Relaxed point defects in VFeSb (F-43m)

Each is one defect in a periodic cell, named by the atoms that it adds and removes. Nearby atoms may have rearranged, and its site needn't be the most stable one. Unless it was free, the lattice is the bulk crystal's, which may come from another functional.

One Fe vacancy (Fe15Sb16V16, net moment 2.2 μB), relaxed in r2SCAN:
47
Lattice="-5.8561 5.8561 -5.8561 5.8561 5.8561 -5.8561 5.8561 -5.8561 -5.8561" pbc="T T T"
Fe 4.41 4.41 -16.105
V 5.86 2.953 -14.644
V 2.953 5.86 -14.644
Fe 4.375 1.465 -13.159
Fe 1.465 4.375 -13.159
V 2.967 2.967 -11.752
V 5.831 0.004 -11.708
Sb 5.872 2.934 -11.719
V 0.004 5.831 -11.708
Sb 2.934 5.872 -11.719
Sb 2.841 0.087 -11.625
Sb 0.087 2.841 -11.625
Fe 4.375 -1.446 -10.247
Fe 7.32 1.464 -10.248
Fe -1.446 4.375 -10.247
Fe 4.375 4.375 -10.249
Fe 1.464 7.32 -10.248
Sb 0.087 0.087 -8.872
Sb 2.841 2.841 -8.872
V 5.86 -2.932 -8.76
Sb 5.872 -0.006 -8.778
V 5.831 2.924 -8.788
Sb 8.769 2.934 -8.778
V 2.924 5.831 -8.788
Sb 5.85 5.85 -8.8
V -2.932 5.86 -8.76
Sb -0.006 5.872 -8.778
Sb 2.934 8.769 -8.778
V 2.967 -0.039 -8.745
V -0.039 2.967 -8.745
Fe 4.41 -4.393 -7.303
Fe 1.465 -1.446 -7.338
Fe -1.446 1.465 -7.338
Fe 4.375 1.463 -7.338
Fe -4.393 4.41 -7.303
Fe 1.463 4.375 -7.338
V 2.953 -2.932 -5.852
V 0.004 0.004 -5.881
V 2.924 2.924 -5.881
Sb 5.85 2.912 -5.863
V -2.932 2.953 -5.852
Sb 2.912 5.85 -5.863
V 5.817 5.817 -5.895
Sb 2.934 -0.006 -5.84
Sb -0.006 2.934 -5.84
Fe 1.464 1.464 -4.392
Sb 2.934 2.934 -2.944

One V vacancy (Fe16Sb16V15, net moment 4.6 μB), relaxed in r2SCAN:
47
Lattice="-5.8561 5.8561 -5.8561 5.8561 5.8561 -5.8561 5.8561 -5.8561 -5.8561" pbc="T T T"
V 2.92 2.92 -11.698
Sb 5.856 2.928 -11.712
Sb 2.928 5.856 -11.712
Fe 7.319 1.455 -10.258
Fe 1.455 7.319 -10.258
Fe 1.504 1.504 -10.209
Fe 4.401 4.401 -10.249
Sb 0 0 -8.813
V 2.92 0.014 -8.792
Sb 5.856 0 -8.784
V 8.792 -0.014 -8.792
V 0.014 2.92 -8.792
V 5.87 2.936 -8.776
Sb 2.958 2.958 -8.755
Sb 0 5.856 -8.784
V 2.936 5.87 -8.776
V -0.014 8.792 -8.792
Fe 1.455 -1.455 -7.319
Fe 7.311 -1.463 -7.311
Fe -1.455 1.455 -7.319
Fe 4.401 1.463 -7.311
Fe 1.463 4.401 -7.311
Fe -1.463 7.311 -7.311
Sb 5.856 -2.957 -5.856
V 2.936 -2.936 -5.87
V 0 0 -5.856
Sb 2.928 0 -5.856
V 5.856 0 -5.856
V -2.936 2.936 -5.87
Sb 0 2.928 -5.856
Sb 5.856 2.957 -5.856
Sb -2.957 5.856 -5.856
V 0 5.856 -5.856
Sb 2.957 5.856 -5.856
V 2.936 2.936 -5.842
Fe 4.401 -1.463 -4.401
Fe 1.455 1.455 -4.393
Fe -1.463 4.401 -4.401
Fe 4.352 4.352 -4.352
Sb 2.958 -2.958 -2.958
Sb -2.958 2.958 -2.958
Sb 0 0 -2.899
V 2.92 -0.014 -2.92
V -0.014 2.92 -2.92
Sb 2.898 2.898 -2.898
Fe 1.504 -1.504 -1.504
Fe -1.504 1.504 -1.504

One Sb vacancy (Fe16Sb15V16, net moment 1 μB), relaxed in r2SCAN:
47
Lattice="-5.8561 5.8561 -5.8561 5.8561 5.8561 -5.8561 5.8561 -5.8561 -5.8561" pbc="T T T"
Fe 4.424 4.424 -16.089
Fe 7.288 4.376 -13.144
Fe 4.376 7.288 -13.144
V 2.928 2.928 -11.785
V 5.837 0.019 -11.693
V 0.019 5.837 -11.693
Sb 2.898 0.075 -11.637
Sb 0.075 2.898 -11.637
Sb 5.781 2.958 -11.637
Sb 2.958 5.781 -11.637
Fe 7.336 1.432 -10.28
Fe 1.432 7.336 -10.28
Fe 1.971 1.971 -9.741
Fe 3.885 3.885 -9.741
V 2.928 -0.073 -8.784
V 8.784 0 -8.784
Sb 0.075 0.075 -8.814
Sb 5.781 0.075 -8.754
V -0.073 2.928 -8.784
V 5.929 2.928 -8.784
Sb 0.075 5.781 -8.754
Sb 5.781 5.781 -8.814
V 2.928 5.929 -8.784
V 0 8.784 -8.784
Fe 3.885 1.971 -7.827
Fe 1.971 3.885 -7.827
Fe 4.424 -4.376 -7.288
Fe 7.288 -1.432 -7.336
Fe -4.376 4.424 -7.288
Fe -1.432 7.288 -7.336
V 2.928 -2.928 -5.856
V 0.019 0.019 -5.875
Sb 2.958 0.075 -5.931
V -2.928 2.928 -5.856
Sb 5.781 2.898 -5.931
Sb 0.075 2.958 -5.931
Sb 2.898 5.781 -5.931
V 5.837 5.837 -5.875
V 2.928 2.928 -5.783
Fe 4.376 -1.432 -4.424
Fe 1.432 1.432 -4.376
Fe -1.432 4.376 -4.424
Sb 2.928 -2.928 -2.928
V 2.928 0 -2.928
Sb -2.928 2.928 -2.928
V 0 2.928 -2.928
Sb 2.928 2.928 -2.928
